Relaxed structures: P43212 ZnP2(001) on P21/c TaON(100)

1 cell of ZnP2(001) on 1 of TaON(100), with [010] along [010]; the film is strained by +2.7% and −0.1% in the plane and −0.9% along its normal. The learned potential PET-MAD placed the film on the substrate, for up to three pairs of terminations. DFT then relaxed up to 6 Å on each side of the interface, with the rest of the substrate held and the rest of the film rigid, and the same atoms of each slab alone.

The interface (16 N, 16 O, 16 P, 16 Ta and 8 Zn atoms), relaxed in r2SCAN+rVV10:
72
Lattice="5.0313 0 0 0 5.1739 0 0 0 50.4" pbc="T T F"
O 1.169 0.209 6.817
O 1.349 2.797 6.816
Ta 2.157 1.401 7.959
Ta 0.357 3.987 7.962
N 3.767 0.172 8.55
N 3.779 2.757 8.552
N 1.295 0.059 9.304
N 1.22 2.645 9.304
Ta 4.754 1.399 9.918
Ta 2.793 3.986 9.916
O 3.395 2.288 11.044
O 4.152 4.875 11.043
O 0.858 1.373 11.697
O 1.659 3.96 11.696
Ta 2.291 2.242 12.801
Ta 0.225 4.829 12.801
N 3.742 0.995 13.532
N 3.805 3.582 13.532
N 1.29 0.886 14.091
N 1.226 3.473 14.091
Ta 4.807 2.226 14.823
Ta 2.74 4.813 14.823
O 4.168 0.496 15.947
O 3.379 3.083 15.947
O 0.864 2.208 16.565
O 1.652 4.795 16.565
Ta 0.225 0.478 17.689
Ta 2.291 3.065 17.689
N 3.742 1.818 18.42
N 3.805 4.405 18.42
N 1.29 1.709 18.979
N 1.226 4.296 18.979
Ta 2.74 0.463 19.711
Ta 4.807 3.049 19.711
O 4.17 1.317 20.826
O 3.369 3.914 20.823
O 1.629 0.44 21.46
O 0.86 3.027 21.463
Ta 0.246 1.302 22.593
Ta 2.255 3.91 22.578
N 3.72 2.644 23.202
N 3.772 0.076 23.251
N 1.283 2.559 23.918
N 1.222 5.139 23.944
Ta 4.713 3.885 24.493
Ta 2.825 1.365 24.631
O 4.061 2.392 25.655
O 3.687 4.973 25.731
P 1.47 1.501 27.217
Zn 4.744 5.108 27.43
P 0.586 3.153 28.385
P 2.97 0.753 28.663
P 3.978 2.353 29.703
Zn 2.255 4.01 29.863
Zn 4.682 1.335 31.703
P 1.313 4.781 31.865
P 2.889 0.538 33.058
P 0.456 3.111 33.064
P 2.024 2.211 34.26
Zn 3.706 3.927 34.415
Zn 1.105 1.434 36.265
P 4.477 4.885 36.411
P 2.843 0.582 37.639
P 0.343 3.276 37.58
P 1.975 4.153 38.811
Zn 3.637 2.418 38.961
Zn 1.191 5.087 40.803
P 4.55 1.607 40.946
P 0.32 3.324 42.15
P 2.998 0.662 42.159
Zn 2.334 2.708 43.099
P 3.969 4.321 43.507

The strained slab of P43212 ZnP2(001) alone (16 P and 8 Zn atoms), relaxed in r2SCAN+rVV10:
24
Lattice="5.0313 0 0 0 5.1739 0 0 0 30.24" pbc="T T F"
P 1.452 1.722 6.923
Zn 4.905 0.048 7.366
P 0.472 3.156 8.238
P 2.901 0.773 8.341
P 3.848 2.345 9.505
Zn 2.179 4.069 9.64
Zn 4.612 1.385 11.498
P 1.251 4.842 11.649
P 2.825 0.594 12.844
P 0.392 3.167 12.85
P 1.96 2.267 14.045
Zn 3.642 3.983 14.2
Zn 1.04 1.49 16.051
P 4.413 4.941 16.197
P 2.779 0.638 17.425
P 0.279 3.332 17.365
P 1.911 4.209 18.596
Zn 3.573 2.474 18.746
Zn 1.127 5.143 20.589
P 4.486 1.663 20.732
P 2.934 0.718 21.945
P 0.256 3.38 21.936
Zn 2.27 2.764 22.884
P 3.904 4.377 23.292
